Relaxed crystal structures

Ba4CuInBi4 (Pmmm), relaxed in r2SCAN:
{"group": "Pmmm", "cell": {"a": 4.759, "b": 7.474, "c": 10.414}, "sites": [["Ba", "2q", 0, 0, 0.2928], ["Ba", "2t", 0.5, 0.5, 0.2049], ["Cu", "1b", 0.5, 0, 0], ["In", "1g", 0, 0.5, 0.5], ["Bi", "2m", 0, 0.2439, 0], ["Bi", "2p", 0.5, 0.217, 0.5]]}

Ba4CuInBi4 (I222), relaxed in r2SCAN:
{"group": "I222", "cell": {"a": 7.402, "b": 14.558, "c": 7.234}, "sites": [["Cu", "2a", 0, 0, 0], ["In", "2c", 0, 0, 0.5], ["Bi", "8k", 0.2113, 0.1147, 0.2436], ["Ba", "8k", 0.2072, 0.365, 0.2595]]}

Ba4CuInBi4 (Cm), relaxed in r2SCAN:
{"group": "Cm", "cell": {"a": 18.254, "b": 4.884, "c": 8.974, "beta": 91.53}, "sites": [["Ba", "2a", 0.3, 0, 0.47], ["Ba", "2a", 0.7188, 0, 0.9735], ["Ba", "2a", 0.5241, 0, 0.2956], ["Ba", "2a", 0.4656, 0, 0.8197], ["In", "2a", 0.0899, 0, 0.6763], ["Cu", "2a", 0.9167, 0, 1.0897], ["Bi", "2a", 0.0716, 0, 0.0179], ["Bi", "2a", 0.9413, 0, 0.5268], ["Bi", "2a", 0.3445, 0, 0.0975], ["Bi", "2a", 0.6718, 0, 0.5809]]}

Ba4CuInBi4 (Pna21), relaxed in r2SCAN:
{"group": "Pna2_1", "cell": {"a": 18.921, "b": 9.788, "c": 8.577}, "sites": [["Ba", "4a", 0.5396, 0.1264, 0.4714], ["Ba", "4a", 0.5434, 0.6237, 0.47], ["Ba", "4a", 0.7246, 0.1177, 0.7993], ["Ba", "4a", 0.7253, 0.6332, 0.7985], ["In", "4a", 0.3463, 0.1247, 0.6607], ["Cu", "4a", 0.3616, 0.6249, 0.7111], ["Bi", "4a", 0.3222, 0.124, 0.0058], ["Bi", "4a", 0.3185, 0.6253, 0.0211], ["Bi", "4a", 0.5874, 0.1394, 0.0723], ["Bi", "4a", 0.588, 0.6106, 0.071]]}

Ba4CuInBi4 (Pm), relaxed in r2SCAN:
{"group": "Pm", "cell": {"a": 14.635, "b": 4.913, "c": 16.126, "beta": 89.94}, "sites": [["Ba", "1a", 0.2726, 0, 0.2796], ["Ba", "1a", 0.774, 0, 0.2262], ["Ba", "1a", 0.5602, 0, 0.3836], ["Ba", "1a", 0.0756, 0, 0.1053], ["Ba", "1a", 0.3699, 0, 0.9908], ["Ba", "1a", 0.8543, 0, 0.5111], ["Cu", "1a", 0.5685, 0, 0.8639], ["In", "1a", 0.0708, 0, 0.7045], ["Bi", "1a", 0.6254, 0, 0.5971], ["Bi", "1a", 0.1183, 0, 0.8881], ["Bi", "1a", 0.7602, 0, 0.8905], ["Bi", "1a", 0.254, 0, 0.6184], ["Bi", "1a", 0.0393, 0, 0.3457], ["Bi", "1a", 0.5419, 0, 0.1559], ["Cu", "1a", 0.8458, 0, 0.0338], ["Ba", "1b", 0.6996, 0.5, 0.7432], ["Ba", "1b", 0.2434, 0.5, 0.785], ["Ba", "1b", 0.4428, 0.5, 0.6114], ["Ba", "1b", 0.9446, 0.5, 0.8795], ["Ba", "1b", 0.6462, 0.5, 0.0098], ["Ba", "1b", 0.1439, 0.5, 0.5009], ["In", "1b", 0.4357, 0.5, 0.2069], ["In", "1b", 0.9373, 0.5, 0.2981], ["Bi", "1b", 0.3875, 0.5, 0.3912], ["Bi", "1b", 0.8911, 0.5, 0.1049], ["Bi", "1b", 0.2571, 0.5, 0.1157], ["Bi", "1b", 0.7494, 0.5, 0.3793], ["Bi", "1b", 0.9591, 0.5, 0.6551], ["Bi", "1b", 0.4804, 0.5, 0.8481], ["Cu", "1b", 0.6685, 0.5, 0.5318]]}

Ba4CuInBi4 (Pnma), relaxed in r2SCAN:
{"group": "Pnma", "cell": {"a": 8.605, "b": 9.21, "c": 19.858}, "sites": [["Ba", "8d", 0.2703, 0.0028, 0.0697], ["Ba", "8d", 0.7349, -0.0004, 0.1907], ["In", "4c", 0.0822, 0.25, 0.9423], ["Cu", "4c", 0.0845, 0.25, 0.1876], ["Bi", "4c", 0.9265, 0.25, 0.8162], ["Bi", "4c", 0.4131, 0.25, 0.9393], ["Bi", "4c", 0.9184, 0.25, 0.0692], ["Bi", "4c", 0.4081, 0.25, 0.1961]]}

Ba4CuInBi4 (Amm2), relaxed in r2SCAN:
{"group": "Amm2", "cell": {"a": 18.433, "b": 14.821, "c": 8.598}, "sites": [["Cu", "2a", 0, 0, 0.3333], ["Cu", "4d", 0, 0.3353, 0.3268], ["Bi", "2a", 0, 0, 0.6629], ["Bi", "4d", 0, 0.3331, 0.6623], ["Ba", "4c", 0.1258, 0, 0.0089], ["Ba", "8f", 0.1255, 0.3284, 0.9891], ["In", "4c", 0.2518, 0, 0.661], ["Bi", "4c", 0.2546, 0, 0.333], ["Bi", "8f", 0.2486, 0.3353, 0.3286], ["Ba", "4c", 0.3754, 0, 0.0015], ["Ba", "8f", 0.3752, 0.3194, 0.003], ["In", "2b", 0.5, 0, 0.3459], ["Bi", "2b", 0.5, 0, 0.6726], ["Bi", "4e", 0.5, 0.3359, 0.6748]]}

Ba4CuInBi4 (P-1), relaxed in r2SCAN:
{"group": "P-1", "cell": {"a": 14.509, "b": 9.879, "c": 16.129, "alpha": 89.68, "beta": 89.71, "gamma": 90.02}, "sites": [["Ba", "2i", 0.2844, 0.1103, 0.2627], ["Ba", "2i", 0.2871, 0.6385, 0.2694], ["Ba", "2i", 0.7617, 0.1266, 0.2281], ["Ba", "2i", 0.766, 0.623, 0.2192], ["Ba", "2i", 0.5565, 0.1196, 0.3836], ["Ba", "2i", 0.5538, 0.6311, 0.3905], ["Ba", "2i", 0.0643, 0.1283, 0.1145], ["Ba", "2i", 0.061, 0.6226, 0.1128], ["Ba", "2i", 0.3593, 0.1243, 0.9904], ["Ba", "2i", 0.3621, 0.6279, 0.9895], ["Ba", "2i", 0.8525, 0.1236, 0.5055], ["Ba", "2i", 0.8549, 0.6238, 0.5078], ["Cu", "2i", 0.575, 0.1262, 0.8544], ["In", "2i", 0.5639, 0.6285, 0.8061], ["In", "2i", 0.0653, 0.1224, 0.7031], ["In", "2i", 0.0692, 0.6266, 0.7041], ["Bi", "2i", 0.6253, 0.1191, 0.5943], ["Bi", "2i", 0.6218, 0.6292, 0.6082], ["Bi", "2i", 0.1182, 0.1189, 0.8909], ["Bi", "2i", 0.118, 0.6296, 0.8942], ["Bi", "2i", 0.7598, 0.1278, 0.8922], ["Bi", "2i", 0.75, 0.6216, 0.8873], ["Bi", "2i", 0.2554, 0.1306, 0.6185], ["Bi", "2i", 0.2516, 0.6222, 0.6166], ["Bi", "2i", 0.0416, 0.1263, 0.3446], ["Bi", "2i", 0.0403, 0.6255, 0.3418], ["Bi", "2i", 0.5288, 0.107, 0.1542], ["Bi", "2i", 0.5282, 0.6396, 0.1599], ["Cu", "2i", 0.3355, 0.1284, 0.4632], ["Cu", "2i", 0.8414, 0.1251, 0.04]]}

Ba4CuInBi4 (P-1), no spin, relaxed in r2SCAN:
{"group": "P-1", "cell": {"a": 14.481, "b": 9.939, "c": 16.154, "alpha": 89.95, "beta": 89.43, "gamma": 89.96}, "sites": [["Ba", "2i", 0.2886, 0.1104, 0.2687], ["Ba", "2i", 0.2874, 0.6394, 0.2684], ["Ba", "2i", 0.7624, 0.1221, 0.2301], ["Ba", "2i", 0.7687, 0.6285, 0.2227], ["Ba", "2i", 0.5582, 0.1272, 0.3908], ["Ba", "2i", 0.5608, 0.6242, 0.3963], ["Ba", "2i", 0.0655, 0.1301, 0.116], ["Ba", "2i", 0.0607, 0.6213, 0.1126], ["Ba", "2i", 0.355, 0.1261, 0.9898], ["Ba", "2i", 0.3586, 0.624, 0.9861], ["Ba", "2i", 0.8529, 0.1255, 0.5085], ["Ba", "2i", 0.8546, 0.6243, 0.5113], ["Cu", "2i", 0.5834, 0.1277, 0.8731], ["In", "2i", 0.5618, 0.6251, 0.7999], ["In", "2i", 0.0668, 0.1219, 0.7026], ["In", "2i", 0.0669, 0.6277, 0.7037], ["Bi", "2i", 0.6128, 0.126, 0.6], ["Bi", "2i", 0.6153, 0.6237, 0.6164], ["Bi", "2i", 0.1146, 0.1186, 0.8919], ["Bi", "2i", 0.1185, 0.6306, 0.8919], ["Bi", "2i", 0.7637, 0.1278, 0.8949], ["Bi", "2i", 0.7466, 0.6221, 0.8858], ["Bi", "2i", 0.2492, 0.1272, 0.6137], ["Bi", "2i", 0.2489, 0.6225, 0.6158], ["Bi", "2i", 0.0423, 0.1245, 0.3455], ["Bi", "2i", 0.0399, 0.6259, 0.3416], ["Bi", "2i", 0.5277, 0.099, 0.1567], ["Bi", "2i", 0.5297, 0.6486, 0.1575], ["Cu", "2i", 0.516, 0.1261, 0.7391], ["Cu", "2i", 0.8444, 0.1246, 0.042]]}

Ba4CuInBi4 (P21), relaxed in r2SCAN:
{"group": "P2_1", "cell": {"a": 14.549, "b": 16.099, "c": 9.927, "beta": 89.98}, "sites": [["Ba", "2a", 0.016, 0.2782, 0.1214], ["Ba", "2a", 0.0153, 0.278, 0.6278], ["Ba", "2a", 0.5394, 0.2366, 0.1094], ["Ba", "2a", 0.5421, 0.23, 0.6383], ["Ba", "2a", 0.3081, 0.3801, 0.1277], ["Ba", "2a", 0.3092, 0.3827, 0.6193], ["Ba", "2a", 0.8215, 0.1023, 0.128], ["Ba", "2a", 0.8163, 0.1013, 0.6256], ["Ba", "2a", 0.115, 0.9949, 0.1265], ["Ba", "2a", 0.1167, 0.9916, 0.6257], ["Ba", "2a", 0.5963, 0.5114, 0.1246], ["Ba", "2a", 0.5966, 0.5142, 0.6238], ["Cu", "2a", 0.3359, 0.8712, 0.1292], ["Cu", "2a", 0.2633, 0.7375, 0.1182], ["Cu", "2a", 0.5994, 0.0387, 0.1296], ["In", "2a", 0.3105, 0.7987, 0.6276], ["In", "2a", 0.8142, 0.7014, 0.1253], ["In", "2a", 0.8147, 0.7028, 0.6247], ["Bi", "2a", 0.3574, 0.5961, 0.1193], ["Bi", "2a", 0.361, 0.6083, 0.6288], ["Bi", "2a", 0.8626, 0.8843, 0.1261], ["Bi", "2a", 0.8677, 0.8852, 0.6253], ["Bi", "2a", 0.5157, 0.8912, 0.1287], ["Bi", "2a", 0.4967, 0.8813, 0.6237], ["Bi", "2a", -0.0043, 0.6118, 0.1266], ["Bi", "2a", -0.0048, 0.6135, 0.6217], ["Bi", "2a", 0.7776, 0.3433, 0.099], ["Bi", "2a", 0.7766, 0.3392, 0.649], ["Bi", "2a", 0.2949, 0.153, 0.1246], ["Bi", "2a", 0.2956, 0.1536, 0.6258]]}

Ba3InBi3 (Cmcm), no spin, relaxed in r2SCAN:
{"group": "Cmcm", "cell": {"a": 15.166, "b": 8.85, "c": 9.021}, "sites": [["Ba", "4a", 0, 0, 0], ["Ba", "8e", 0.3196, 0, 0], ["In", "4c", 0, 0.3429, 0.25], ["Bi", "4c", 0, 0.6628, 0.25], ["Bi", "8g", 0.3384, 0.6754, 0.25]]}

Ba4CuInBi4 (Pnma), relaxed in r2SCAN+rVV10:
{"group": "Pnma", "cell": {"a": 8.543, "b": 9.123, "c": 19.724}, "sites": [["Ba", "8d", 0.2696, 0.0023, 0.0696], ["Ba", "8d", 0.7335, -0.0003, 0.1906], ["In", "4c", 0.0824, 0.25, 0.942], ["Cu", "4c", 0.0828, 0.25, 0.1873], ["Bi", "4c", 0.9269, 0.25, 0.8152], ["Bi", "4c", 0.4147, 0.25, 0.9397], ["Bi", "4c", 0.9155, 0.25, 0.0688], ["Bi", "4c", 0.4073, 0.25, 0.1957]]}

Ba4CuInBi4 (P21/c), relaxed in r2SCAN:
{"group": "P2_1/c", "cell": {"a": 13.287, "b": 8.607, "c": 13.634, "beta": 96.51}, "sites": [["Ba", "4e", 0.0585, 0.2426, 0.4467], ["Ba", "4e", 0.1892, 0.7471, 0.8288], ["Ba", "4e", 0.302, 0.2289, 0.7109], ["Ba", "4e", 0.4301, 0.7048, 0.0905], ["Cu", "4e", 0.065, 0.0933, 0.1946], ["In", "4e", 0.3521, 0.0845, 0.9921], ["Bi", "4e", 0.0564, 0.083, 0.7012], ["Bi", "4e", 0.1884, 0.5754, 0.5836], ["Bi", "4e", 0.312, 0.0924, 0.4461], ["Bi", "4e", 0.4532, 0.5934, 0.3473]]}
